Relaxed structures: bilayer TaRuSe4

The layers stand free in vacuum.

One layer alone (2 Ru, 8 Se and 2 Ta atoms), relaxed in r2SCAN+rVV10:
12
Lattice="3.4953 0 0 0 11.7169 0 0 0 25.92" pbc="T T F"
Se 0 3.758 14.283
Se 0 9.43 14.32
Se 1.748 0.755 14.627
Se 1.748 6.666 14.743
Ta 1.748 3.137 16.03
Ru 1.748 8.87 15.991
Ru 0 5.449 16.126
Ta 0 11.182 16.086
Se 0 7.653 17.373
Se 0 1.847 17.489
Se 1.748 4.89 17.796
Se 1.748 10.562 17.833
